Relaxed surfaces of Mg2Al3InTe4Se4 (P2)

Miller indices refer to the conventional cell with roughly a = 6.0 Å, b = 11.4 Å, c = 6.0 Å, beta = 90.5°. A slab's termination, or an adsorbate's site, needn't be the most stable one. Unless it was free, the lattice is the bulk crystal's, which may come from another functional.

A (100) slab (12 Al, 4 In, 8 Mg, 16 Se and 16 Te atoms), relaxed in r2SCAN+rVV10 with the first 22 atoms held:
56
Lattice="6.0854 0 0 0 22.8139 0 0 0 26.1944" pbc="T T F"
Se 4.647 6.807 11.461
Te 1.779 9.674 11.511
Se 4.647 18.214 11.461
Te 1.779 21.081 11.511
Se 4.467 1.267 11.671
Te 1.402 3.803 11.662
Se 4.467 12.674 11.671
Te 1.402 15.21 11.662
Mg 3.127 5.457 13.097
In 0.085 8.172 13.097
Al 3.127 11.259 13.097
Mg 3.127 16.864 13.097
In 0.085 19.579 13.097
Al 3.127 22.666 13.097
Se 1.787 1.267 14.523
Te 4.853 3.803 14.532
Se 1.787 12.674 14.523
Te 4.853 15.21 14.532
Se 1.608 6.807 14.733
Te 4.476 9.674 14.683
Se 1.608 18.214 14.733
Te 4.476 21.081 14.683
Te 4.167 10.33 8.338
Te 4.799 21.086 8.408
Te 4.681 3.947 8.476
In 5.957 8.408 8.47
Se 1.832 12.623 8.577
Te 4.554 15.577 8.553
Se 1.809 1.247 8.681
Se 1.553 6.62 8.783
Se 1.201 18.474 8.781
Mg 3.655 18.301 8.998
Al 3.215 22.495 9.699
Mg 0.036 11.558 9.983
Mg 0.082 0.014 10.104
Al 3.104 2.779 10.062
Al 0.026 5.373 10.092
Al 3.052 13.928 10.052
Al 0.193 16.825 10.051
Al 3.202 2.521 16.142
Al 6.061 5.418 16.143
Mg 0.087 11.421 16.091
Al 3.151 14.186 16.133
Al 0.144 16.78 16.103
Mg 0.133 0.151 16.211
Al 3.04 11.088 16.496
Mg 2.6 6.894 17.196
Se 5.053 7.068 17.413
Se 4.702 18.027 17.412
Se 4.446 12.654 17.513
Se 4.422 1.216 17.617
Te 1.7 4.17 17.641
Te 1.574 15.354 17.718
In 0.298 19.815 17.724
Te 1.456 9.679 17.786
Te 2.087 21.737 17.856

A (011) slab (12 Al, 4 In, 8 Mg, 16 Se and 16 Te atoms), relaxed in r2SCAN+rVV10 with the first 20 atoms held:
56
Lattice="5.9296 0 0 0.347 25.855 0 0 0 25.0749" pbc="T T F"
Se 1.664 11.028 10.949
Se 1.838 23.955 10.949
Se 4.644 4.753 10.957
Se 4.817 17.681 10.957
Mg 3.052 6.681 11.703
Mg 3.225 19.608 11.703
Mg 5.93 0.065 11.784
Mg 6.103 12.993 11.784
Te 4.535 8.933 12.41
Te 4.708 21.86 12.41
Te 1.428 2.348 12.537
Te 1.601 15.275 12.537
Se 1.459 6.226 13.719
Se 1.633 19.154 13.719
Se 4.612 12.591 13.881
Se 4.786 25.519 13.881
Al 3.052 1.562 14.433
Al 0.173 8.162 14.36
Al 3.225 14.489 14.433
Al 0.347 21.089 14.36
Te 1.13 24.108 7.147
Se 1.353 3.428 8.244
Se 1.638 16.363 8.304
Se 5.02 22.933 8.335
Se 4.62 9.737 8.448
Al 3.046 24.532 8.985
Te 4.374 0.678 9.329
Te 1.664 7.341 9.303
Te 4.772 13.598 9.331
Te 1.819 20.305 9.322
Al 0.364 5.135 9.389
Al 0.604 18.038 9.456
Al 3.498 11.381 9.578
In 2.925 2.857 10.22
Al 6.035 9.226 10.288
In 3.162 15.67 10.291
Al 0.312 22.223 10.358
Te 4.177 3.867 14.806
Te 1.681 10.272 14.763
Te 4.721 16.608 14.753
Te 1.769 23.265 14.818
Mg 0.979 3.83 15.054
Al 0.202 12.241 15.796
Al 6.265 25.343 15.829
In 3.152 18.686 15.878
Se 1.481 1.394 16.185
Se 4.87 7.665 16.331
Se 1.863 13.936 16.299
Se 4.947 20.591 16.267
In 2.654 6.001 16.519
Mg 3.747 9.924 16.607
Mg 3.866 22.9 16.587
Mg 0.649 16.14 16.749
Te 4.927 11.884 17.975
Te 4.992 24.888 17.951
Te 1.814 18.106 18.138

A (110) slab (6 Al, 2 In, 4 Mg, 8 Se and 8 Te atoms), relaxed in r2SCAN+rVV10 with the first 12 atoms held:
28
Lattice="6.0854 0 0 -0.169 12.855 0 0 0 23.7803" pbc="T T F"
Se 4.298 3.148 10.061
Se 1.27 9.386 10.074
Al 5.916 7.525 10.603
Al 2.958 1.235 10.674
Te 1.233 5.403 11.223
Te 4.137 11.952 11.351
Se 4.478 8.161 12.43
Se 1.618 1.833 12.592
Mg 2.958 6.209 13.259
Mg 5.916 12.789 13.338
Te 4.684 4.08 13.769
Te 1.61 10.682 13.796
Se 4.343 10.832 7.129
Se 1.587 4.521 7.262
Mg 3.076 9.099 8.309
Mg 0.172 2.907 8.448
Te 1.634 0.567 8.527
Te 4.556 6.795 8.5
Al 2.835 4.911 9.143
In 5.779 11.339 9.112
Al 3.036 2.122 14.534
In 5.958 8.578 14.549
Se 4.564 0.426 15.424
Al 0.492 4.549 15.38
Se 1.508 6.667 15.409
Al 3.414 11.14 15.496
Te 1.635 2.702 16.645
Te 4.482 9.283 16.806

A (001) slab (6 Al, 2 In, 4 Mg, 8 Se and 8 Te atoms), relaxed in r2SCAN+rVV10 with the first 10 atoms held:
28
Lattice="5.9296 0 0 0 11.4069 0 0 0 26.8872" pbc="T T F"
Mg 0 0.074 11.895
In 2.965 3.235 11.895
Al 0 6.006 11.895
Te 1.568 7.604 13.253
Se 4.644 4.6 13.371
Te 1.428 1.733 13.634
Se 4.439 10.14 13.557
Al 3.052 0.148 14.937
Mg 3.052 5.95 14.937
Al 0.087 8.937 14.937
Te 1.177 7.324 6.924
Se 4.343 10.219 7.383
Al 5.879 8.82 8.527
Mg 2.448 6.43 9.058
Al 3.253 11.04 9.199
Te 4.489 1.731 10.084
Se 1.359 10.113 10.171
Se 1.268 4.586 10.435
Te 4.462 7.645 10.491
Te 4.539 1.804 16.282
Se 1.681 10.121 16.311
Se 1.625 4.484 16.51
Te 4.571 7.602 16.689
Al 5.769 5.488 17.58
Mg 0.543 0.526 17.756
In 3.073 3.075 18.377
Se 4.747 4.709 19.46
Te 1.68 1.431 19.98

A (120) slab (9 Al, 3 In, 6 Mg, 12 Se and 12 Te atoms), relaxed in r2SCAN+rVV10 with the first 21 atoms held:
42
Lattice="6.0854 0 0 -0.3381 16.4513 0 0 0 26.8381" pbc="T T F"
Te 1.233 5.807 11.264
In 5.832 12.072 11.297
Te 1.441 14.257 11.28
Se 1.618 1.986 11.421
Al 5.916 8.016 11.355
Se 1.27 9.948 11.449
Mg 5.747 16.4 11.52
Te 4.684 3.739 13.254
Se 4.478 8.035 13.289
Al 3.043 1.712 13.353
Mg 2.958 5.92 13.451
Te 4.137 11.971 13.479
Al 2.789 14.213 13.522
Se 4.129 16.222 13.553
Te 1.402 1.536 15.374
In -0.085 7.801 15.407
Te 1.61 9.986 15.39
Al 0 3.745 15.465
Se 1.449 14.167 15.53
Se 1.439 5.677 15.558
Mg -0.169 12.129 15.63
Se 1.53 6.046 7.159
Te 0.855 1.681 7.676
Mg 0.16 4.377 8.296
Te 4.891 0.185 8.921
Al 2.747 6.095 9.108
Te 4.541 8.021 9.098
Se 4.426 12.308 9.214
Al 2.918 1.973 9.431
Se 4.049 4.055 9.457
Mg 3.125 10.303 9.739
Al 3.416 9.901 17.162
Te 4.482 15.9 17.277
Se 4.728 3.838 17.398
Mg 3.26 1.763 17.517
Al 2.854 13.843 17.495
Te 4.442 7.701 17.733
Se 4.388 11.95 17.755
Al 0.383 15.993 18.908
In 0.882 4.393 19.054
Se 1.669 1.551 19.526
Te 1.373 13.757 19.597

A (021) slab (9 Al, 3 In, 6 Mg, 12 Se and 12 Te atoms), relaxed in r2SCAN+rVV10 with the first 20 atoms held:
42
Lattice="5.9296 0 0 0.347 16.6771 0 0 0 27.0159" pbc="T T F"
Te 4.675 4.354 11.331
In 3.138 6.65 11.424
Se 4.817 8.66 11.439
Mg 3.225 10.726 11.525
Te 4.708 13.085 11.47
Al 3.052 2.32 11.596
Se 4.439 0.345 11.684
Te 1.915 15.066 13.327
Al 0.087 0.53 13.506
Se 1.664 2.359 13.572
Se 1.633 10.944 13.58
Al 0.347 12.983 13.564
Mg 0.173 4.488 13.73
Te 1.601 6.891 13.709
Te 4.849 8.792 15.491
Te 4.535 0.846 15.63
In 3.312 11.088 15.585
Se 4.991 13.098 15.599
Mg 3.399 15.163 15.685
Al 3.225 6.757 15.757
Se 4.66 13.01 7.432
Te 3.825 0.56 7.652
Al 3.515 14.822 8.253
Te 1.763 10.699 9.014
Te 1.892 2.285 9.196
Se 1.634 6.642 9.304
Al 6.104 12.794 9.312
Se 1.581 14.758 9.513
Mg 5.89 0.345 9.606
Al 0.57 8.579 9.851
Se 4.644 4.818 15.811
Te 1.705 2.851 17.356
Mg 0.785 9.037 17.51
Al 0.309 0.632 17.715
Al 0.221 4.998 17.738
Se 1.905 6.77 17.746
Se 1.887 15.294 17.723
Te 2.001 11.355 17.981
Mg 3.784 2.871 19.184
In 4.308 14.68 19.274
Se 4.927 0.696 19.677
Te 4.894 5.23 19.925
